Relaxed surfaces of LiMgPt6 (Fm-3m)

Miller indices refer to the conventional cell with roughly a = 7.8 Å. A slab's termination, or an adsorbate's site, needn't be the most stable one. Unless it was free, the lattice is the bulk crystal's, which may come from another functional.

A (111) slab (3 Li, 3 Mg and 18 Pt atoms), relaxed in r2SCAN with the first 8 atoms held:
24
Lattice="5.5076 0 0 -2.7538 4.7697 0 0 0 25.5623" pbc="T T F"
Pt 1.377 0.795 11.657
Pt 4.131 0.795 11.657
Li 0 3.18 11.657
Pt 2.754 3.18 11.657
Mg 0 0 13.905
Pt 2.754 0 13.905
Pt -1.377 2.385 13.905
Pt 1.377 2.385 13.905
Li 0 0 7.081
Pt 2.754 0.017 7.204
Pt 1.392 2.376 7.204
Pt 4.116 2.376 7.204
Pt 0 1.589 9.441
Mg 2.754 1.59 9.403
Pt -1.378 3.975 9.441
Pt 1.378 3.975 9.441
Pt 0 1.599 16.128
Li 2.754 1.59 16.137
Pt -1.369 3.97 16.128
Pt 1.369 3.97 16.128
Pt 1.402 0.809 18.349
Pt 4.106 0.809 18.349
Pt 2.754 3.151 18.349
Mg 0 3.18 18.567

A (110) slab (4 Li, 4 Mg and 24 Pt atoms), relaxed in r2SCAN:
32
Lattice="5.5076 0 0 0 7.7889 0 0 0 25.3351" pbc="T T F"
Pt 1.39 1.947 7.378
Pt 4.117 1.947 7.378
Mg 2.754 7.679 8.431
Li 2.754 3.971 8.525
Pt 0 3.955 8.609
Pt 0 7.73 8.581
Pt 1.368 5.855 9.871
Pt 4.139 5.855 9.871
Pt 1.379 1.944 10.001
Pt 4.129 1.944 10.001
Mg 0 3.906 11.301
Pt 2.754 3.918 11.285
Li 0 7.777 11.309
Pt 2.754 7.773 11.289
Pt 1.375 1.949 12.678
Pt 4.133 1.949 12.678
Pt 1.379 5.843 12.658
Pt 4.128 5.843 12.658
Mg 2.754 0.012 14.035
Pt 0 3.879 14.046
Li 2.754 3.883 14.026
Pt 0 0.023 14.05
Pt 1.375 5.838 15.334
Pt 4.133 5.838 15.334
Pt 1.386 1.961 15.464
Pt 4.122 1.961 15.464
Pt 2.754 0.061 16.726
Li 0 0.077 16.81
Pt 2.754 3.836 16.755
Mg 0 3.785 16.904
Pt 1.363 5.841 17.957
Pt 4.144 5.841 17.957

A (331) slab (6 Li, 6 Mg and 36 Pt atoms), relaxed in r2SCAN with the first 24 atoms held:
48
Lattice="5.5076 0 0 2.7538 12.0035 0 0 0 25.9348" pbc="T T F"
Pt 2.754 5.054 10.734
Mg 5.508 5.054 10.734
Pt 4.131 11.056 10.734
Pt 6.884 11.056 10.734
Pt 2.754 1.264 11.627
Li 5.508 1.264 11.627
Pt 4.131 7.265 11.627
Pt 6.884 7.265 11.627
Pt 1.377 3.475 12.521
Pt 4.131 3.475 12.521
Mg 2.754 9.476 12.521
Pt 5.508 9.476 12.521
Li 2.754 5.686 13.414
Pt 5.508 5.686 13.414
Pt 4.131 11.688 13.414
Pt 6.884 11.688 13.414
Mg 2.754 1.895 14.308
Pt 5.508 1.895 14.308
Pt 4.131 7.897 14.308
Pt 6.884 7.897 14.308
Pt 1.377 4.106 15.201
Pt 4.131 4.106 15.201
Pt 2.754 10.108 15.201
Li 5.508 10.108 15.201
Pt 1.386 2.271 7.373
Pt 4.122 2.271 7.373
Li 2.754 4.51 8.012
Pt 5.508 4.53 8.13
Mg 2.754 0.486 8.865
Pt 5.508 0.574 9.027
Pt 4.141 6.653 8.987
Pt 6.875 6.653 8.987
Li 5.508 8.912 9.754
Pt 1.38 2.843 9.92
Pt 4.127 2.843 9.92
Pt 2.754 8.874 9.861
Pt 1.373 0.29 16.018
Pt 4.134 0.29 16.018
Pt 2.754 6.281 16.066
Mg 5.508 6.219 16.252
Pt 2.754 2.556 16.892
Pt 4.154 8.507 16.939
Pt 6.861 8.507 16.939
Li 5.508 2.599 16.999
Pt 5.508 10.616 17.815
Mg 2.754 10.606 18.012
Pt 1.367 0.852 18.57
Pt 4.14 0.852 18.57

A (211) slab (7 Li, 7 Mg and 42 Pt atoms), relaxed in r2SCAN with the first 24 atoms held:
56
Lattice="5.5076 0 0 0 13.4907 0 0 0 24.6543" pbc="T T F"
Pt 1.377 4.497 10.34
Pt 4.131 4.497 10.34
Pt 1.377 11.242 10.34
Pt 4.131 11.242 10.34
Pt 0 2.248 11.135
Mg 2.754 2.248 11.135
Pt 0 8.994 11.135
Li 2.754 8.994 11.135
Pt 1.377 0 11.93
Pt 4.131 0 11.93
Pt 1.377 6.745 11.93
Pt 4.131 6.745 11.93
Li 0 4.497 12.725
Pt 2.754 4.497 12.725
Mg 0 11.242 12.725
Pt 2.754 11.242 12.725
Pt 1.377 2.248 13.52
Pt 4.131 2.248 13.52
Pt 1.377 8.994 13.52
Pt 4.131 8.994 13.52
Pt 0 0 14.315
Li 2.754 0 14.315
Pt 0 6.745 14.315
Mg 2.754 6.745 14.315
Pt 1.373 6.688 7.324
Pt 4.135 6.688 7.324
Pt 1.349 13.44 7.355
Pt 4.159 13.44 7.355
Mg 2.754 11.18 7.791
Li 2.754 4.425 7.857
Pt 0 4.492 7.992
Pt 0 11.253 7.985
Pt 1.375 2.268 8.728
Pt 4.133 2.268 8.728
Pt 1.387 9.027 8.712
Pt 4.121 9.027 8.712
Li 0 0.002 9.61
Pt 2.754 0.033 9.608
Mg 0 6.757 9.576
Pt 2.754 6.792 9.605
Pt 1.38 4.453 15.08
Pt 4.127 4.453 15.08
Pt 1.396 11.208 15.09
Pt 4.112 11.208 15.09
Pt 2.754 2.172 15.885
Pt 2.754 8.983 15.955
Li 0 9.057 16.021
Mg 0 2.284 16.158
Pt 1.424 0.034 16.655
Pt 4.084 0.034 16.655
Pt 1.407 6.845 16.65
Pt 4.1 6.845 16.65
Li 2.754 4.519 17.383
Pt 0 4.714 17.354
Pt 0 11.403 17.382
Mg 2.754 11.201 17.512
